Relaxed crystal structures

InGe3SbTe5 (R3m), relaxed in r2SCAN+rVV10:
{"group": "R3m", "cell": {"a": 4.273, "c": 54.28}, "sites": [["In", "3a", 0, 0, 0], ["Te", "3a", 0, 0, 0.7062], ["Ge", "3a", 0, 0, 0.4], ["Te", "3a", 0, 0, 0.1033], ["Ge", "3a", 0, 0, 0.7967], ["Te", "3a", 0, 0, 0.5003], ["Ge", "3a", 0, 0, 0.1938], ["Te", "3a", 0, 0, 0.8964], ["Sb", "3a", 0, 0, 0.5958], ["Te", "3a", 0, 0, 0.2976]]}

InAsTe3 (C2/m), relaxed in r2SCAN+rVV10:
{"group": "C2/m", "cell": {"a": 14.488, "b": 4.174, "c": 10.05, "beta": 96.84}, "sites": [["As", "4i", 0.6177, 0, 0.4564], ["In", "4i", 0.193, 0, 0.1329], ["Te", "4i", 0.0338, 0, 0.3033], ["Te", "4i", 0.7723, 0, 0.3446], ["Te", "4i", 0.3797, 0, 0.0478]]}

YInSnTe3 (P3m1), relaxed in r2SCAN+rVV10:
{"group": "P3m1", "cell": {"a": 4.419, "c": 11.714}, "sites": [["Y", "1a", 0, 0, 0], ["Te", "1b", "1/3", "2/3", 0.1495], ["In", "1c", "2/3", "1/3", 0.3378], ["Te", "1a", 0, 0, 0.5163], ["Sn", "1b", "1/3", "2/3", 0.6584], ["Te", "1c", "2/3", "1/3", 0.8496]]}

In2Sb2Te5 (R-3m), relaxed in r2SCAN+rVV10:
{"group": "R-3m", "cell": {"a": 4.295, "c": 57.983}, "sites": [["Te", "3a", 0, 0, 0], ["Sb", "6c", 0, 0, 0.7007], ["Te", "6c", 0, 0, 0.3964], ["Te", "6c", 0, 0, 0.1187], ["In", "6c", 0, 0, 0.4761]]}

In3Ir4Sb3Te6 (R3), relaxed in r2SCAN:
{"group": "R3", "cell": {"a": 13.36, "c": 8.128}, "sites": [["Ir", "3a", 0, 0, 0.5], ["Ir", "9b", 0.3371, 0.1743, 0.1448], ["In", "9b", 0.1589, 1.0033, 0.3023], ["Sb", "9b", 0.8404, 0.0102, 0.6533], ["Te", "9b", 0.0654, 0.7889, 0.1065], ["Te", "9b", 0.9402, 0.2195, 0.8567]]}

In2Sn5Ir4Te6 (P1), relaxed in r2SCAN:
{"group": "P1", "cell": {"a": 8.207, "b": 8.222, "c": 8.217, "alpha": 109.34, "beta": 109.69, "gamma": 109.72}, "sites": [["In", "1a", 0, 0, 0], ["Ir", "1a", 0.4347, 0.4881, 0.4641], ["Ir", "1a", 0.4361, -0.0158, -0.0389], ["Ir", "1a", -0.0641, 0.4844, -0.0351], ["Ir", "1a", -0.0637, -0.0158, 0.4642], ["In", "1a", 0.4519, 0.1581, 0.3103], ["Sn", "1a", 0.2706, 0.4828, 0.1308], ["Sn", "1a", 0.0998, 0.3147, 0.4532], ["Sn", "1a", 0.451, 0.8232, 0.637], ["Sn", "1a", 0.6059, 0.4945, 0.7964], ["Sn", "1a", 0.77, 0.6534, 0.4724], ["Te", "1a", 0.1247, 0.8333, 0.303], ["Te", "1a", 0.2769, 0.1744, 0.8116], ["Te", "1a", 0.7825, 0.3252, 0.1529], ["Te", "1a", 0.7522, 0.1369, 0.6284], ["Te", "1a", 0.5962, 0.798, 0.1153], ["Te", "1a", 0.0884, 0.6445, 0.7753]]}

In3Rh4Sb3Te6 (R3), relaxed in r2SCAN+rVV10:
{"group": "R3", "cell": {"a": 13.259, "c": 8.102}, "sites": [["Rh", "3a", 0, 0, 0.5], ["Rh", "9b", 0.3367, 0.1745, 0.1453], ["In", "9b", 0.1587, 0.0027, 0.3041], ["Sb", "9b", 0.8406, 0.0108, 0.6527], ["Te", "9b", 0.0664, 0.7883, 0.1066], ["Te", "9b", 0.9408, 0.219, 0.859]]}

InSbTe3 (R3m), relaxed in r2SCAN+rVV10:
{"group": "R3m", "cell": {"a": 4.356, "c": 32.305}, "sites": [["Te", "3a", 0, 0, 0], ["Sb", "3a", 0, 0, 0.3852], ["Te", "3a", 0, 0, 0.7757], ["In", "3a", 0, 0, 0.8603], ["Te", "3a", 0, 0, 0.5679]]}

InSbTe3 (R3m), relaxed in r2SCAN:
{"group": "R3m", "cell": {"a": 4.389, "c": 33.018}, "sites": [["Te", "3a", 0, 0, 0], ["Sb", "3a", 0, 0, 0.3838], ["Te", "3a", 0, 0, 0.7731], ["In", "3a", 0, 0, 0.8561], ["Te", "3a", 0, 0, 0.5626]]}
